Relaxed structures from a DFT study of the bcc W(110) / 6 atomic planes of rock-salt TiN(001) / bcc W(110) junction

They can include metastable forms and reference structures, such as a clean host or a free molecule. Learned potentials proposed many of the starting structures, and made any amorphous part.

The stack (N72Ti72W144), relaxed in r2SCAN under constraints:
288
Lattice="8.3103 0 0 3.8502 12.8571 0 0 0 47" pbc="T T F"
W 6.777 0.429 6.5
W 3.709 1.286 6.5
W 0.642 2.143 6.5
W 5.885 3 6.5
W 2.817 3.857 6.5
W 8.06 4.714 6.5
W 4.993 5.571 6.5
W 1.925 6.429 6.5
W 7.168 7.286 6.5
W 4.101 8.143 6.5
W 9.343 9 6.5
W 6.276 9.857 6.5
W 3.209 10.714 6.5
W 8.451 11.571 6.5
W 5.384 12.428 6.5
W 0 0 8.738
W 5.243 0.857 8.738
W 2.175 1.714 8.738
W 7.418 2.571 8.738
W 4.351 3.429 8.738
W 1.283 4.286 8.738
W 6.526 5.143 8.738
W 3.459 6 8.738
W 8.702 6.857 8.738
W 5.634 7.714 8.738
W 2.567 8.571 8.738
W 7.81 9.429 8.738
W 4.742 10.286 8.738
W 9.985 11.143 8.738
W 6.918 12 8.738
W 1.925 6.429 10.944
W 6.771 0.42 10.993
W 3.684 1.289 10.995
W 8.926 2.137 10.996
W 5.844 3 10.982
W 2.782 3.848 10.974
W 8.031 4.704 10.956
W 4.976 5.579 10.957
W 7.184 7.278 10.956
W 4.13 8.153 10.956
W 9.379 9.01 10.974
W 6.317 9.858 10.982
W 3.235 10.721 10.996
W 8.477 11.568 10.995
W 5.39 12.437 10.993
W 3.377 5.988 13.129
W 8.783 6.869 13.129
W 5.204 0.857 13.241
W 2.125 1.757 13.245
W 7.311 2.556 13.214
W 4.274 3.486 13.22
W 9.446 4.277 13.212
W 6.464 5.166 13.201
W 5.696 7.691 13.199
W 2.715 8.58 13.212
W 7.887 9.371 13.219
W 4.85 10.301 13.215
W 10.036 11.1 13.245
W 6.957 12 13.241
W 0 0 13.255
W 6.132 3.816 15.423
W 2.475 4.107 15.404
W 4.551 6.277 15.384
W 7.61 6.58 15.385
W 9.686 8.75 15.405
W 6.032 9.04 15.422
W 6.513 0.235 15.481
W 3.916 1.763 15.475
W 8.605 2.163 15.474
W 3.555 10.695 15.476
W 8.248 11.096 15.473
W 5.649 12.624 15.483
Ti 8.23 4.294 17.38
Ti 1.925 6.429 17.367
Ti 3.932 8.563 17.383
Ti 6.207 2.128 17.53
Ti 4.112 4.224 17.519
N 2.032 4.29 17.471
N 4.022 6.429 17.46
Ti 6.081 6.43 17.542
N 8.14 6.43 17.461
Ti 8.05 8.635 17.519
N 10.13 8.569 17.472
Ti 5.958 10.73 17.53
Ti 4.158 0 17.578
N 6.255 0.041 17.622
Ti 8.31 0.002 17.581
Ti 2.062 2.09 17.574
N 4.127 2.085 17.61
N 8.317 2.159 17.591
N 6.173 4.232 17.58
N 5.989 8.626 17.58
N 3.845 10.7 17.589
N 8.035 10.773 17.611
Ti 10.098 10.769 17.575
N 5.907 12.817 17.618
N 1.926 6.43 19.537
Ti 1.981 4.308 19.568
N 4.063 4.288 19.617
Ti 6.161 4.267 19.63
N 8.227 4.293 19.59
Ti 3.996 6.441 19.571
N 6.081 6.429 19.625
Ti 8.167 6.417 19.571
N 3.934 8.566 19.59
Ti 6.003 8.592 19.632
N 8.1 8.57 19.617
Ti 10.18 8.55 19.566
Ti 3.883 10.685 19.645
N 0.001 0 19.681
N 4.156 0.002 19.691
Ti 6.245 0.018 19.696
N 2.039 2.146 19.661
Ti 4.115 2.134 19.665
N 6.198 2.143 19.665
Ti 8.279 2.173 19.651
N 5.963 10.716 19.663
Ti 8.047 10.724 19.671
N 10.124 10.711 19.663
Ti 5.917 12.841 19.686
N 1.978 4.292 21.71
N 6.137 4.286 21.734
N 4.002 6.433 21.701
N 8.161 6.426 21.703
N 6.026 8.572 21.729
N 10.184 8.567 21.717
N 2.078 0.001 21.78
Ti 4.16 0 21.824
N 6.234 0.001 21.789
Ti 8.307 0.001 21.818
N 4.11 2.145 21.768
Ti 6.187 2.148 21.815
N 8.262 2.147 21.758
Ti 2.031 2.153 21.798
Ti 4.051 4.298 21.766
Ti 8.219 4.293 21.789
Ti 1.927 6.429 21.766
Ti 6.08 6.429 21.762
Ti 3.946 8.565 21.785
Ti 8.11 8.561 21.77
N 3.897 10.711 21.76
Ti 5.975 10.712 21.815
N 8.056 10.713 21.766
Ti 10.132 10.704 21.797
Ti 1.973 4.282 23.825
Ti 6.129 4.277 23.843
Ti 4 6.43 23.816
Ti 8.163 6.429 23.823
Ti 6.035 8.575 23.825
Ti 10.188 8.583 23.844
Ti 2.08 0.001 23.878
Ti 6.233 0.001 23.874
N 8.309 0.004 23.938
N 2.023 2.144 23.907
Ti 4.109 2.132 23.874
N 6.182 2.138 23.93
Ti 8.252 2.137 23.852
N 4.05 4.285 23.873
N 8.208 4.283 23.883
N 1.926 6.429 23.851
N 6.082 6.429 23.86
N 3.955 8.574 23.875
N 8.113 8.576 23.881
Ti 3.9 10.726 23.871
N 5.984 10.715 23.912
Ti 8.065 10.722 23.855
N 10.136 10.72 23.924
N 8.009 12.855 23.94
N 4.004 6.428 25.95
Ti 10.225 6.412 25.945
N 2.079 0.001 26.015
N 4.097 2.142 26.024
Ti 1.999 2.163 26.011
N 1.962 4.286 25.976
Ti 4.045 4.296 25.976
N 6.121 4.284 25.98
Ti 8.191 4.257 25.99
Ti 6.093 6.446 25.955
N 8.159 6.43 25.959
Ti 3.963 8.563 25.97
N 6.047 8.571 25.978
Ti 8.127 8.602 25.996
N 10.196 8.576 25.978
N 3.91 10.717 26.024
Ti 6.007 10.695 26.008
N 6.234 0 26.104
Ti 8.303 0.013 26.07
Ti 6.179 2.122 26.072
N 8.243 2.137 26.051
N 8.076 10.721 26.051
Ti 10.141 10.737 26.075
Ti 8.015 12.845 26.07
N 4.033 4.345 28.031
N 10.215 6.389 28.018
N 6.103 6.47 28.022
N 3.975 8.514 28.03
Ti 2.079 -0.001 28.099
N 1.987 2.198 28.061
Ti 4.048 2.206 28.122
Ti 1.953 4.302 28.111
Ti 6.098 4.339 28.067
N 8.153 4.271 28.05
Ti 4.002 6.43 28.063
Ti 8.161 6.428 28.06
Ti 10.222 8.518 28.066
Ti 6.052 8.557 28.111
N 8.165 8.587 28.051
Ti 3.96 10.652 28.122
N 6.022 10.661 28.061
N 0.02 0 28.179
N 4.138 0.001 28.181
N 6.128 2.14 28.17
N 10.191 10.718 28.169
Ti 6.235 0.001 28.274
Ti 8.24 2.135 28.261
Ti 8.078 10.724 28.258
W 5.685 2.323 30.237
W 2.028 2.614 30.218
W 7.865 4.267 30.166
W 4.244 4.667 30.166
W 9.958 6.195 30.159
W 6.362 6.663 30.158
W 3.763 8.191 30.168
W 8.455 8.592 30.165
W 5.979 10.247 30.219
W 10.634 10.537 30.236
W 3.609 0.152 30.257
W 4.4 12.707 30.256
W 1.696 1.263 32.44
W 7.025 2.153 32.43
W 3.886 2.943 32.421
W 9.159 3.873 32.427
W 6.035 4.672 32.396
W 2.956 5.572 32.4
W 8.16 6.43 32.386
W 5.053 7.286 32.4
W 10.285 8.187 32.397
W 7.16 8.985 32.426
W 4.123 9.915 32.422
W 9.295 10.706 32.43
W 6.314 11.595 32.442
W 4.783 0.441 32.512
W 11.537 12.417 32.512
W 7.545 4.293 34.646
W 4.476 5.14 34.646
W 9.699 6.009 34.648
W 6.62 6.85 34.648
W 3.533 7.719 34.646
W 8.775 8.566 34.646
W 6.235 0.001 34.697
W 3.184 0.851 34.685
W 8.44 1.726 34.685
W 5.378 2.582 34.668
W 2.316 3.43 34.66
W 5.693 9.429 34.66
W 10.942 10.277 34.668
W 7.88 11.133 34.685
W 4.826 12.008 34.685
W 4.701 0.43 36.904
W 1.634 1.287 36.904
W 6.876 2.144 36.904
W 3.809 3.001 36.904
W 9.052 3.858 36.904
W 5.984 4.715 36.904
W 2.917 5.573 36.904
W 8.16 6.43 36.904
W 5.092 7.287 36.904
W 10.335 8.144 36.904
W 7.268 9.001 36.904
W 4.2 9.858 36.904
W 9.443 10.715 36.904
W 6.376 11.573 36.904
W 11.619 12.43 36.904
W 6.235 0.001 39.142
W 3.167 0.858 39.142
W 8.41 1.716 39.142
W 5.343 2.573 39.142
W 2.275 3.43 39.142
W 7.518 4.287 39.142
W 4.451 5.144 39.142
W 9.694 6.001 39.142
W 6.626 6.858 39.142
W 3.559 7.715 39.142
W 8.802 8.573 39.142
W 5.734 9.43 39.142
W 10.977 10.287 39.142
W 7.91 11.144 39.142
W 4.842 12.001 39.142

The stack (N72Ti72W145), relaxed in r2SCAN under constraints:
289
Lattice="8.3103 0 0 3.8502 12.8571 0 0 0 47" pbc="T T F"
W 4.008 0.423 6.5
W 0.94 1.28 6.5
W 6.183 2.137 6.5
W 3.116 2.994 6.5
W 8.358 3.851 6.5
W 5.291 4.708 6.5
W 2.224 5.565 6.5
W 7.466 6.423 6.5
W 4.399 7.28 6.5
W 9.642 8.137 6.5
W 6.574 8.994 6.5
W 3.507 9.851 6.5
W 8.75 10.708 6.5
W 5.682 11.565 6.5
W 10.925 12.422 6.5
W 2.474 0.851 8.738
W 7.717 1.708 8.738
W 4.649 2.565 8.738
W 1.582 3.423 8.738
W 6.825 4.28 8.738
W 3.757 5.137 8.738
W 9 5.994 8.738
W 5.933 6.851 8.738
W 2.865 7.708 8.738
W 8.108 8.565 8.738
W 5.041 9.423 8.738
W 10.284 10.28 8.738
W 7.216 11.137 8.738
W 4.149 11.994 8.738
W 9.392 12.851 8.738
W 9.642 8.137 10.944
W 4.033 0.419 10.995
W 0.946 1.288 10.993
W 6.178 2.128 10.993
W 3.091 2.998 10.995
W 8.332 3.845 10.996
W 5.25 4.708 10.982
W 2.188 5.556 10.974
W 7.437 6.412 10.956
W 4.383 7.287 10.956
W 6.591 8.987 10.956
W 3.536 9.862 10.956
W 8.785 10.718 10.974
W 5.723 11.566 10.982
W 10.952 12.429 10.996
W 2.783 7.696 13.129
W 8.19 8.578 13.129
W 2.513 0.851 13.241
W 4.61 2.565 13.241
W 1.532 3.465 13.245
W 6.718 4.264 13.215
W 3.682 5.194 13.219
W 8.853 5.985 13.212
W 5.871 6.875 13.2
W 5.102 9.399 13.2
W 10.431 10.288 13.212
W 7.291 11.079 13.219
W 4.255 12.01 13.215
W 9.442 12.808 13.245
W 7.717 1.708 13.256
W 5.538 5.526 15.422
W 1.884 5.813 15.404
W 3.957 7.982 15.384
W 7.017 8.293 15.384
W 9.09 10.461 15.405
W 5.436 10.748 15.422
W 1.206 1.475 15.485
W 5.917 1.942 15.485
W 3.32 3.469 15.473
W 8.012 3.87 15.475
W 11.271 12.404 15.475
W 7.655 12.806 15.473
Ti 7.637 6.002 17.384
Ti 9.642 8.137 17.367
Ti 3.336 10.272 17.384
Ti 5.609 3.838 17.531
Ti 3.517 5.93 17.52
N 9.749 5.998 17.47
N 3.428 8.137 17.46
Ti 5.487 8.137 17.541
N 7.545 8.138 17.46
Ti 7.456 10.344 17.521
N 9.535 10.277 17.47
Ti 5.364 12.437 17.531
N 1.463 1.668 17.617
Ti 3.562 1.709 17.583
N 5.66 1.749 17.617
Ti 7.717 1.709 17.588
Ti 1.469 3.8 17.575
N 3.533 3.793 17.611
N 7.723 3.867 17.59
N 5.58 5.941 17.578
N 5.394 10.333 17.578
N 11.561 12.408 17.59
N 7.44 12.482 17.611
Ti 9.504 12.474 17.575
N 9.642 8.137 19.535
Ti 7.684 3.883 19.649
N 3.469 5.996 19.618
Ti 5.566 5.977 19.629
N 7.634 6.001 19.589
Ti 9.698 6.016 19.569
Ti 3.402 8.149 19.57
N 5.487 8.137 19.625
Ti 7.571 8.125 19.57
N 3.34 10.273 19.589
Ti 5.407 10.297 19.629
N 7.504 10.278 19.618
Ti 9.585 10.258 19.569
Ti 11.6 12.392 19.649
Ti 1.469 1.693 19.682
N 3.562 1.709 19.699
Ti 5.654 1.725 19.683
N 7.717 1.709 19.683
Ti 3.523 3.842 19.672
N 1.445 3.854 19.662
N 5.605 3.851 19.664
N 5.368 12.424 19.664
Ti 7.45 12.432 19.672
N 9.529 12.42 19.662
N 5.543 5.994 21.731
N 9.694 6 21.715
N 3.407 8.14 21.701
N 7.566 8.134 21.701
N 5.43 10.28 21.731
N 9.589 10.275 21.715
N 1.485 1.708 21.786
Ti 3.562 1.709 21.829
N 5.638 1.709 21.786
Ti 7.717 1.709 21.811
Ti 1.441 3.859 21.799
N 3.514 3.855 21.766
Ti 5.592 3.852 21.818
N 7.671 3.856 21.758
Ti 3.459 6.007 21.769
Ti 7.624 6.003 21.784
Ti 5.487 8.137 21.761
Ti 9.642 8.137 21.761
Ti 3.349 10.272 21.784
Ti 7.515 10.267 21.769
Ti 5.382 12.422 21.818
N 7.459 12.42 21.766
Ti 9.533 12.415 21.799
N 11.612 12.418 21.758
Ti 5.534 5.987 23.838
Ti 9.697 5.982 23.838
Ti 3.404 8.13 23.822
Ti 7.569 8.144 23.822
N 9.642 8.137 23.843
Ti 5.44 10.288 23.838
Ti 9.586 10.293 23.838
Ti 1.481 1.711 23.895
N 3.562 1.709 23.939
Ti 5.642 1.707 23.895
N 7.717 1.709 23.922
N 1.435 3.847 23.918
Ti 3.511 3.847 23.856
N 5.586 3.848 23.921
Ti 7.666 3.841 23.863
N 3.459 5.988 23.88
N 7.617 5.993 23.869
N 5.487 8.137 23.854
N 3.356 10.281 23.869
N 7.514 10.287 23.88
N 5.388 12.427 23.921
Ti 7.462 12.427 23.856
N 9.538 12.427 23.918
Ti 11.618 12.433 23.863
N 3.411 8.127 25.943
Ti 5.487 8.137 25.942
N 7.563 8.147 25.943
Ti 9.642 8.137 25.937
N 1.497 1.709 26.048
Ti 3.562 1.709 26.004
N 5.627 1.709 26.048
Ti 7.717 1.709 26.034
Ti 1.445 3.86 26.047
Ti 5.562 3.859 26.032
N 7.662 3.852 26.023
Ti 3.456 5.951 25.994
N 5.53 5.994 25.976
Ti 7.611 5.981 25.957
N 9.693 5.991 25.972
Ti 3.362 10.293 25.957
N 5.443 10.281 25.976
Ti 7.517 10.323 25.993
N 9.591 10.283 25.972
Ti 5.411 12.415 26.032
Ti 9.528 12.414 26.046
N 11.622 12.423 26.023
N 3.506 3.832 26.08
N 7.467 12.442 26.079
N 7.611 6.053 28.009
Ti 3.412 8.123 28.018
N 5.487 8.137 28.033
N 9.642 8.137 27.995
Ti 7.561 8.151 28.018
N 3.363 10.221 28.009
N 7.717 1.709 28.134
N 1.417 3.914 28.129
N 5.583 3.904 28.103
N 3.448 6.004 28.079
Ti 5.517 6.047 28.067
Ti 9.688 6.039 28.069
Ti 5.456 10.228 28.067
Ti 9.596 10.235 28.069
N 7.526 10.27 28.079
N 5.39 12.37 28.103
N 9.557 12.36 28.129
Ti 11.629 12.36 28.15
Ti 1.422 1.719 28.151
Ti 5.702 1.697 28.151
Ti 7.655 3.914 28.15
Ti 3.512 3.828 28.413
Ti 7.462 12.446 28.413
N 3.562 1.709 28.628
W 7.602 6.291 30.133
W 9.642 8.137 30.125
W 3.372 9.984 30.132
W 7.717 1.708 30.25
W 5.771 4.395 30.238
W 3.411 6.215 30.194
W 5.487 8.137 30.169
W 7.563 10.059 30.194
W 5.202 11.88 30.237
W 9.443 4.199 30.269
W 9.841 12.075 30.269
W 2.248 1.707 30.543
W 4.875 1.71 30.543
W 2.744 4.233 32.436
W 4.92 5.955 32.44
W 10.079 6.78 32.443
W 7.062 7.756 32.445
W 3.912 8.518 32.445
W 9.205 9.493 32.443
W 6.054 10.319 32.44
W 8.229 12.041 32.436
W 7.935 5.084 32.524
W 11.349 11.19 32.524
W 1.306 0.041 32.629
W 6.614 0.859 32.635
W 8.82 2.558 32.635
W 5.817 3.377 32.629
W 3.562 1.709 32.758
W 3.326 6.418 34.714
W 8.562 7.288 34.721
W 5.487 8.137 34.716
W 10.722 8.987 34.721
W 7.647 9.857 34.714
W 8.143 0.413 34.822
W 5.104 1.263 34.834
W 2.019 2.155 34.834
W 7.29 3.004 34.822
W 4.215 3.88 34.787
W 9.474 4.726 34.76
W 6.394 5.589 34.752
W 4.58 10.686 34.752
W 9.81 11.548 34.76
W 6.759 12.394 34.788
W 6.629 0.852 37.007
W 3.562 1.709 37.007
W 8.805 2.566 37.007
W 5.737 3.423 37.007
W 2.67 4.28 37.007
W 7.913 5.137 37.007
W 4.845 5.994 37.007
W 10.088 6.852 37.007
W 7.021 7.709 37.007
W 3.953 8.566 37.007
W 9.196 9.423 37.007
W 6.129 10.28 37.007
W 11.372 11.137 37.007
W 8.304 11.994 37.007
W 5.237 12.852 37.007
W 8.163 0.423 39.245
W 5.096 1.28 39.245
W 2.028 2.137 39.245
W 7.271 2.994 39.245
W 4.204 3.852 39.245
W 9.446 4.709 39.245
W 6.379 5.566 39.245
W 3.312 6.423 39.245
W 8.554 7.28 39.245
W 5.487 8.137 39.245
W 10.73 8.994 39.245
W 7.662 9.852 39.245
W 4.595 10.709 39.245
W 9.838 11.566 39.245
W 6.77 12.423 39.245

The stack (N72Ti72W145), relaxed in r2SCAN under constraints:
289
Lattice="8.3103 0 0 3.8502 12.8571 0 0 0 47" pbc="T T F"
W 6.777 0.429 6.5
W 3.709 1.286 6.5
W 0.642 2.143 6.5
W 5.885 3 6.5
W 2.817 3.857 6.5
W 8.06 4.714 6.5
W 4.993 5.571 6.5
W 1.925 6.429 6.5
W 7.168 7.286 6.5
W 4.101 8.143 6.5
W 9.343 9 6.5
W 6.276 9.857 6.5
W 3.209 10.714 6.5
W 8.451 11.571 6.5
W 5.384 12.428 6.5
W 0 0 8.738
W 5.243 0.857 8.738
W 2.175 1.714 8.738
W 7.418 2.571 8.738
W 4.351 3.429 8.738
W 1.283 4.286 8.738
W 6.526 5.143 8.738
W 3.459 6 8.738
W 8.702 6.857 8.738
W 5.634 7.714 8.738
W 2.567 8.571 8.738
W 7.81 9.429 8.738
W 4.742 10.286 8.738
W 9.985 11.143 8.738
W 6.918 12 8.738
W 5.384 12.428 10.944
W 6.793 0.421 10.957
W 3.738 1.296 10.956
W 0.677 2.152 10.974
W 5.925 3 10.982
W 2.843 3.863 10.996
W 8.085 4.71 10.995
W 4.998 5.58 10.993
W 10.23 6.42 10.993
W 7.143 7.289 10.995
W 4.074 8.136 10.996
W 9.303 8.999 10.982
W 6.241 9.847 10.974
W 11.49 10.703 10.956
W 8.435 11.579 10.957
W 0.082 0.012 13.129
W 6.836 11.988 13.129
W 5.305 0.834 13.201
W 2.323 1.723 13.212
W 7.495 2.514 13.219
W 4.458 3.444 13.215
W 1.334 4.243 13.245
W 6.565 5.142 13.24
W 8.662 6.857 13.241
W 5.584 7.757 13.245
W 10.77 8.555 13.215
W 7.733 9.486 13.219
W 4.594 10.277 13.211
W 9.923 11.166 13.2
W 3.459 6 13.255
W 0.983 1.893 15.404
W 5.638 2.184 15.422
W 9.589 9.818 15.422
W 5.933 10.107 15.405
W 8.009 12.278 15.385
W 11.069 12.579 15.385
W 3.164 3.838 15.474
W 7.854 4.237 15.473
W 5.258 5.766 15.482
W 9.97 6.233 15.483
W 7.372 7.761 15.472
W 3.754 8.163 15.474
Ti 3.539 1.705 17.38
Ti 3.378 10.295 17.381
Ti 5.384 12.428 17.367
N 1.428 1.71 17.472
Ti 7.658 1.775 17.519
Ti 5.564 3.87 17.529
Ti 9.662 8.13 17.53
Ti 7.57 10.224 17.52
N 5.49 10.289 17.472
N 7.48 12.427 17.463
Ti 9.539 12.427 17.543
N 11.598 12.429 17.462
N 5.596 1.767 17.58
N 3.453 3.841 17.59
Ti 1.397 3.907 17.574
N 7.643 3.915 17.609
Ti 3.46 5.999 17.583
N 5.515 5.959 17.618
Ti 7.612 6 17.579
N 9.713 6.041 17.615
Ti 5.521 8.091 17.574
N 7.585 8.085 17.61
N 3.465 8.158 17.589
N 9.631 10.232 17.58
N 5.384 12.428 19.538
Ti 1.478 1.691 19.57
N 3.543 1.707 19.591
Ti 5.61 1.732 19.632
N 7.707 1.712 19.618
Ti 3.491 3.826 19.65
Ti 3.426 8.174 19.646
N 3.375 10.292 19.59
Ti 5.44 10.309 19.568
N 7.52 10.288 19.618
Ti 9.617 10.267 19.634
Ti 7.454 12.441 19.572
N 9.539 12.429 19.627
Ti 11.624 12.416 19.573
N 1.42 3.854 19.661
N 5.572 3.856 19.663
Ti 7.655 3.865 19.666
N 3.458 6 19.681
Ti 5.524 5.982 19.686
N 7.614 5.999 19.69
Ti 9.703 6.017 19.679
N 5.496 8.147 19.661
Ti 7.573 8.134 19.67
N 9.656 8.142 19.662
N 1.483 1.708 21.714
N 5.635 1.714 21.737
N 5.435 10.292 21.719
N 9.593 10.285 21.732
N 7.459 12.431 21.707
N 11.619 12.425 21.704
Ti 3.553 1.704 21.791
Ti 7.72 1.7 21.768
Ti 1.432 3.846 21.796
N 3.508 3.852 21.756
Ti 5.582 3.852 21.814
N 7.662 3.853 21.767
Ti 3.462 6.001 21.815
N 5.536 6 21.781
Ti 7.61 5.999 21.821
N 9.692 5.999 21.778
N 3.411 8.148 21.758
N 7.564 8.145 21.764
Ti 9.642 8.146 21.814
Ti 5.489 8.153 21.796
Ti 3.364 10.295 21.787
Ti 7.509 10.299 21.771
Ti 5.383 12.429 21.769
Ti 9.54 12.427 21.764
Ti 1.489 1.717 23.83
Ti 5.642 1.719 23.845
Ti 5.431 10.279 23.846
Ti 9.583 10.284 23.83
Ti 7.457 12.428 23.83
Ti 11.62 12.428 23.823
N 3.564 1.716 23.888
N 7.722 1.714 23.877
N 1.44 3.855 23.906
Ti 3.521 3.861 23.851
N 5.591 3.859 23.924
Ti 7.666 3.863 23.87
N 3.459 5.997 23.924
Ti 5.537 5.999 23.877
N 7.613 6.002 23.926
Ti 9.69 5.999 23.882
Ti 3.404 8.136 23.866
N 5.48 8.14 23.918
Ti 7.553 8.138 23.853
N 9.633 8.144 23.911
N 3.353 10.285 23.878
N 7.506 10.283 23.886
N 5.384 12.428 23.858
N 9.538 12.428 23.867
N 1.503 1.711 25.984
Ti 3.581 1.744 26.001
N 5.654 1.708 25.982
Ti 7.732 1.711 25.984
Ti 1.47 3.825 26.016
N 7.682 3.855 26.018
Ti 3.453 5.992 26.042
Ti 7.617 6.006 26.043
N 9.691 5.998 26.006
N 3.392 8.142 26.018
Ti 9.604 8.174 26.013
Ti 3.341 10.288 25.978
N 5.42 10.29 25.98
Ti 7.492 10.254 26.008
N 9.569 10.288 25.985
Ti 5.399 12.446 25.955
N 7.462 12.427 25.969
Ti 9.524 12.41 25.965
N 11.616 12.429 25.958
N 3.534 3.863 26.056
Ti 5.602 3.854 26.053
N 5.536 6 26.061
Ti 5.47 8.145 26.055
N 7.537 8.136 26.056
N 7.753 1.646 28.048
N 3.32 10.351 28.045
N 9.517 12.388 28.043
N 5.406 12.466 28.039
Ti 5.679 1.645 28.068
Ti 1.515 1.687 28.122
N 3.623 1.729 28.071
N 1.494 3.794 28.076
N 5.665 3.816 28.143
Ti 7.744 3.804 28.12
Ti 9.692 6.002 28.082
Ti 3.33 8.197 28.121
N 5.408 8.184 28.142
N 9.578 8.202 28.074
N 7.45 10.269 28.073
Ti 9.56 10.308 28.121
Ti 5.392 10.354 28.067
Ti 7.46 12.429 28.073
Ti 11.619 12.426 28.062
N 3.421 6.017 28.164
Ti 5.527 6 28.185
N 7.651 5.981 28.169
Ti 3.55 3.881 28.291
Ti 7.521 8.11 28.292
W 7.597 1.3 30.194
W 3.878 1.713 30.191
W 1.462 3.4 30.243
W 6.095 3.557 30.246
W 4.984 8.444 30.246
W 9.615 8.593 30.24
W 7.204 10.285 30.19
W 3.472 10.696 30.194
W 9.287 12.211 30.188
W 5.64 12.644 30.189
W 8.265 5.832 30.326
W 2.825 6.162 30.319
W 5.549 6.002 30.719
W 7.467 12.43 32.441
W 0.52 0.416 32.473
W 5.748 1.317 32.457
W 2.626 2.131 32.491
W 7.911 3.031 32.474
W 4.766 3.818 32.52
W 1.769 4.732 32.545
W 9.319 7.272 32.546
W 6.32 8.188 32.52
W 3.175 8.975 32.473
W 8.46 9.873 32.49
W 5.336 10.688 32.456
W 10.564 11.591 32.475
W 7.079 5.565 32.679
W 4.009 6.439 32.675
W 7.305 0.863 34.724
W 4.234 1.7 34.729
W 1.159 2.561 34.743
W 6.403 3.41 34.748
W 4.682 8.595 34.747
W 9.927 9.445 34.743
W 6.852 10.306 34.729
W 3.781 11.144 34.723
W 9.005 12.014 34.726
W 5.931 12.849 34.726
W 3.34 4.268 34.77
W 8.61 5.139 34.791
W 5.542 6.003 34.81
W 2.476 6.867 34.791
W 7.746 7.737 34.769
W 0.551 0.432 36.991
W 5.793 1.289 36.991
W 2.726 2.147 36.991
W 7.969 3.004 36.991
W 4.901 3.861 36.991
W 1.834 4.718 36.991
W 7.077 5.575 36.991
W 4.009 6.432 36.991
W 9.252 7.289 36.991
W 6.185 8.147 36.991
W 3.117 9.004 36.991
W 8.36 9.861 36.991
W 5.293 10.718 36.991
W 10.536 11.575 36.991
W 7.468 12.432 36.991
W 2.084 0.004 39.229
W 7.327 0.861 39.229
W 4.26 1.718 39.229
W 1.192 2.575 39.229
W 6.435 3.432 39.229
W 3.368 4.289 39.229
W 8.611 5.147 39.229
W 5.543 6.004 39.229
W 2.476 6.861 39.229
W 7.719 7.718 39.229
W 4.651 8.575 39.229
W 9.894 9.432 39.229
W 6.827 10.289 39.229
W 3.759 11.146 39.229
W 9.002 12.004 39.229
